Relaxed surfaces of Sc3N (P-3m1)

Miller indices refer to the conventional cell with roughly a = 3.2 Å, c = 16.1 Å. A slab's termination, or an adsorbate's site, needn't be the most stable one. Unless it was free, the lattice is the bulk crystal's, which may come from another functional.

A (0001) slab (2 N and 6 Sc atoms, net moment 0.3 μB), relaxed in r2SCAN with the first 3 atoms held:
8
Lattice="3.2315 0 0 -1.6158 2.7986 0 0 0 28.092" pbc="T T F"
N 1.616 0.933 11.272
Sc 0 1.866 12.415
Sc 1.616 0.933 15.304
Sc 1.616 0.933 7.472
N 0 1.866 8.59
Sc 0 0 9.939
Sc 0 0 17.976
Sc 0 1.866 20.565

A (10-14) slab (10 N and 30 Sc atoms), relaxed in r2SCAN:
40
Lattice="3.2315 0 0 0 19.5935 0 0 0 24.313" pbc="T T F"
Sc 1.616 1.456 7.527
Sc 1.616 4.857 7.536
Sc 1.616 8.225 7.546
Sc 1.616 11.513 7.606
N 0 0.081 7.72
Sc 1.616 15.052 7.724
N 0 16.468 7.705
Sc 1.616 18.028 7.8
Sc 0 6.573 9.737
Sc 0 9.862 9.737
Sc 0 3.337 9.843
Sc 0 13.342 9.9
N 1.616 14.822 9.863
Sc 0 19.576 9.914
Sc 0 16.44 9.967
N 1.616 18.07 9.962
Sc 1.616 8.207 12.042
Sc 1.616 11.682 12.144
N 0 13.159 12.092
Sc 1.616 5 12.156
Sc 1.616 14.797 12.156
N 0 16.435 12.221
Sc 1.616 17.912 12.169
Sc 1.616 1.792 12.271
Sc 0 13.153 14.346
Sc 0 10.018 14.398
N 1.616 11.524 14.351
N 1.616 14.772 14.449
Sc 0 16.251 14.412
Sc 0 6.663 14.47
Sc 0 0.137 14.576
Sc 0 3.427 14.576
Sc 1.616 11.565 16.513
N 0 9.92 16.593
N 0 13.126 16.608
Sc 1.616 14.542 16.589
Sc 1.616 18.08 16.708
Sc 1.616 1.775 16.767
Sc 1.616 5.143 16.777
Sc 1.616 8.545 16.785

A (10-13) slab (10 N and 30 Sc atoms, net moment 0.4 μB), relaxed in r2SCAN with the first 15 atoms held:
40
Lattice="3.2315 0 0 1.6158 18.1405 0 0 0 26.9872" pbc="T T F"
Sc 1.616 9.062 11.257
Sc 1.616 5.832 11.676
Sc 1.616 2.603 12.095
Sc 3.232 17.319 12.412
N 1.616 15.874 12.709
Sc 3.232 14.255 12.916
N 1.616 12.636 13.124
Sc 3.232 11.191 13.421
Sc 3.232 7.766 13.738
Sc 3.232 4.537 14.157
Sc 3.232 1.308 14.576
Sc 1.616 16.024 14.892
N 3.232 14.578 15.19
Sc 1.616 12.96 15.397
N 3.232 11.341 15.605
Sc 1.616 1.566 7.463
N 3.232 0.24 7.767
Sc 3.232 16.778 8.108
N 1.616 15.215 8.254
Sc 3.232 13.825 8.489
Sc 3.232 10.366 8.881
Sc 3.232 7.175 9.251
Sc 3.232 3.85 9.596
Sc 3.232 0.519 9.976
N 3.232 17.151 10.231
Sc 1.616 15.54 10.482
N 3.232 13.924 10.645
Sc 1.616 12.475 10.919
Sc 1.616 9.848 15.846
Sc 1.616 6.487 16.29
Sc 1.616 3.254 16.683
Sc 3.232 18.124 17.109
Sc 3.232 14.649 17.425
N 1.616 13.219 17.606
Sc 3.232 11.668 17.741
N 1.616 10.021 18.032
Sc 3.232 8.676 18.363
Sc 3.232 5.218 18.712
Sc 3.232 1.944 19.063
Sc 1.616 16.973 19.447

A (10-10) slab (8 N and 24 Sc atoms), relaxed in r2SCAN:
32
Lattice="3.2315 0 0 0 16.0807 0 0 0 27.0273" pbc="T T F"
Sc 1.616 2.371 7.582
Sc 0 5.275 8.391
N 0 1.334 8.468
Sc 1.616 7.918 9.33
Sc 1.616 0.053 9.487
Sc 0 10.635 10.204
Sc 0 2.55 10.312
N 0 14.829 10.31
Sc 1.616 13.644 11.092
N 1.616 1.347 11.224
Sc 1.616 5.383 11.215
Sc 0 8.026 12.099
Sc 0 0.021 12.154
Sc 1.616 10.71 12.909
N 1.616 14.726 13.035
Sc 1.616 2.51 13.109
Sc 0 13.57 13.918
N 0 1.354 13.993
Sc 0 5.37 14.118
Sc 1.616 8.054 14.928
Sc 1.616 16.059 14.873
Sc 0 10.697 15.812
N 0 14.734 15.804
Sc 0 2.436 15.936
N 1.616 1.252 16.718
Sc 1.616 13.53 16.715
Sc 1.616 5.445 16.823
Sc 0 16.027 17.541
Sc 0 8.162 17.697
Sc 1.616 10.804 18.636
N 1.616 14.746 18.56
Sc 0 13.709 19.446
